Relaxed structures: FrRb3Te2

In FrRb3Te2, one Te atom in 8 was replaced by P or I. All runs used one cell of 24 atoms, in which the atoms and the lattice relaxed.

FrRb3Te2 (P-4m2), relaxed in r2SCAN+rVV10 (our DFT code):
{"group": "P-4m2", "cell": {"a": 6.1, "c": 8.624}, "sites": [["Fr", "1a", 0, 0, 0], ["Rb", "1b", 0.5, 0.5, 0], ["Rb", "1c", 0.5, 0.5, 0.5], ["Rb", "1d", 0, 0, 0.5], ["Te", "2g", 0, 0.5, 0.7385]]}

FrRb3Te2 (P-4m2), relaxed in HSE06 (VASP):
{"group": "P-4m2", "cell": {"a": 6.153, "c": 8.701}, "sites": [["Fr", "1a", 0, 0, 0], ["Rb", "1b", 0.5, 0.5, 0], ["Rb", "1c", 0.5, 0.5, 0.5], ["Rb", "1d", 0, 0, 0.5], ["Te", "2g", 0, 0.5, 0.74]]}

P substituting for Te in FrRb3Te2 (P-4m2), 1 in 8, spin-polarized, relaxed in r2SCAN (our DFT code):
{"group": "Imm2", "cell": {"a": 12.18, "b": 12.281, "c": 17.35}, "sites": [["Fr", "4c", 0.2378, 0.5, 0.7459], ["Fr", "4c", 0.2492, 0.5, 0.2506], ["P", "2b", 0, 0.5, 0.6223], ["Rb", "4c", 0.241, 0.5, 0.5007], ["Rb", "4c", 0.2488, 0, 0.4991], ["Rb", "4d", 0, 0.2469, 0.2503], ["Rb", "4d", 0, 0.2495, 0.0001], ["Rb", "4d", 0, 0.2507, 0.749], ["Rb", "4d", 0, 0.2537, 0.5035], ["Te", "2a", 0, 0, 0.1192], ["Te", "2a", 0, 0, 0.6198], ["Te", "2b", 0, 0.5, 0.1188], ["Te", "8e", 0.2492, 0.2491, 0.3804]]}

P substituting for Te in FrRb3Te2 (P-4m2), 1 in 8, spin-polarized, relaxed in PBEsol (our DFT code):
{"group": "Imm2", "cell": {"a": 11.987, "b": 12.076, "c": 17.071}, "sites": [["Fr", "4c", 0.2378, 0.5, 0.7462], ["Fr", "4c", 0.25, 0, 0.7504], ["P", "2b", 0, 0.5, 0.6241], ["Rb", "4c", 0.2409, 0.5, 0.5009], ["Rb", "4c", 0.2489, 0, 0.4992], ["Rb", "4d", 0, 0.2475, 0.2502], ["Rb", "4d", 0, 0.2492, 0.9998], ["Rb", "4d", 0, 0.2519, 0.7483], ["Rb", "4d", 0, 0.2544, 0.5036], ["Te", "2a", 0, 0, 0.1199], ["Te", "2a", 0, 0, 0.6199], ["Te", "2b", 0, 0.5, 0.1196], ["Te", "8e", 0.2492, 0.2492, 0.3798]]}

P substituting for Te in FrRb3Te2 (P-4m2), 1 in 8, spin-polarized, relaxed in r2SCAN+rVV10 (our DFT code):
{"group": "Imm2", "cell": {"a": 12.06, "b": 12.158, "c": 17.177}, "sites": [["Fr", "4c", 0.2378, 0.5, 0.7458], ["Fr", "4c", 0.2495, 0.5, 0.2507], ["P", "2b", 0, 0.5, 0.6222], ["Rb", "4c", 0.2407, 0.5, 0.501], ["Rb", "4c", 0.2489, 0, 0.4991], ["Rb", "4d", 0, 0.2473, 0.2502], ["Rb", "4d", 0, 0.2494, 0.0001], ["Rb", "4d", 0, 0.2511, 0.7487], ["Rb", "4d", 0, 0.2539, 0.5036], ["Te", "2a", 0, 0, 0.1191], ["Te", "2a", 0, 0, 0.6196], ["Te", "2b", 0, 0.5, 0.1188], ["Te", "8e", 0.2492, 0.249, 0.3805]]}

P substituting for Te in FrRb3Te2 (P-4m2), 1 in 8, spin-polarized, relaxed in HSE06 (VASP):
{"group": "Imm2", "cell": {"a": 12.166, "b": 12.264, "c": 17.333}, "sites": [["Fr", "4c", 0.2384, 0.5, 0.7463], ["Fr", "4c", 0.2493, 0.5, 0.2504], ["P", "2b", 0, 0.5, 0.6231], ["Rb", "4c", 0.2417, 0.5, 0.5003], ["Rb", "4c", 0.2488, 0, 0.4991], ["Rb", "4d", 0, 0.247, 0.2504], ["Rb", "4d", 0, 0.2495, 0.0001], ["Rb", "4d", 0, 0.2509, 0.7489], ["Rb", "4d", 0, 0.2539, 0.5035], ["Te", "2a", 0, 0, 0.1199], ["Te", "2a", 0, 0, 0.6203], ["Te", "2b", 0, 0.5, 0.1194], ["Te", "8e", 0.2493, 0.2493, 0.3798]]}

I substituting for Te in FrRb3Te2 (P-4m2), 1 in 8, spin-polarized, relaxed in r2SCAN (our DFT code):
{"group": "Imm2", "cell": {"a": 12.365, "b": 12.472, "c": 17.589}, "sites": [["Fr", "4c", 0.2461, 0.5, 0.2497], ["Fr", "4c", 0.2485, 0.5, 0.7524], ["I", "2b", 0, 0.5, 0.6078], ["Rb", "4c", 0.238, 0, 0.9939], ["Rb", "4c", 0.2472, 0.5, 0.0002], ["Rb", "4d", 0, 0.2327, 0.7598], ["Rb", "4d", 0, 0.2367, 0.4954], ["Rb", "4d", 0, 0.249, 0.2491], ["Rb", "4d", 0, 0.2534, 0.0027], ["Te", "2a", 0, 0, 0.1205], ["Te", "2a", 0, 0, 0.6209], ["Te", "2b", 0, 0.5, 0.1199], ["Te", "8e", 0.2498, 0.25, 0.3811]]}

I substituting for Te in FrRb3Te2 (P-4m2), 1 in 8, spin-polarized, relaxed in PBEsol (our DFT code):
{"group": "Imm2", "cell": {"a": 12.174, "b": 12.267, "c": 17.302}, "sites": [["Fr", "4c", 0.2465, 0.5, 0.2496], ["Fr", "4c", 0.2497, 0, 0.2528], ["I", "2b", 0, 0.5, 0.6104], ["Rb", "4c", 0.2384, 0, 0.9942], ["Rb", "4c", 0.2472, 0.5, 0.0003], ["Rb", "4d", 0, 0.2342, 0.7591], ["Rb", "4d", 0, 0.237, 0.4952], ["Rb", "4d", 0, 0.2494, 0.249], ["Rb", "4d", 0, 0.2533, 0.0025], ["Te", "2a", 0, 0, 0.1208], ["Te", "2a", 0, 0, 0.6214], ["Te", "2b", 0, 0.5, 0.1206], ["Te", "8e", 0.25, 0.2501, 0.3804]]}

I substituting for Te in FrRb3Te2 (P-4m2), 1 in 8, spin-polarized, relaxed in r2SCAN+rVV10 (our DFT code):
{"group": "Imm2", "cell": {"a": 12.246, "b": 12.332, "c": 17.398}, "sites": [["Fr", "4c", 0.2466, 0.5, 0.2497], ["Fr", "4c", 0.249, 0.5, 0.7522], ["I", "2b", 0, 0.5, 0.6092], ["Rb", "4c", 0.2389, 0, 0.9944], ["Rb", "4c", 0.2476, 0.5, 0.0004], ["Rb", "4d", 0, 0.2342, 0.7587], ["Rb", "4d", 0, 0.2379, 0.4958], ["Rb", "4d", 0, 0.2496, 0.2491], ["Rb", "4d", 0, 0.2531, 0.0025], ["Te", "2a", 0, 0, 0.1204], ["Te", "2a", 0, 0, 0.6207], ["Te", "2b", 0, 0.5, 0.1197], ["Te", "8e", 0.2497, 0.2499, 0.3812]]}
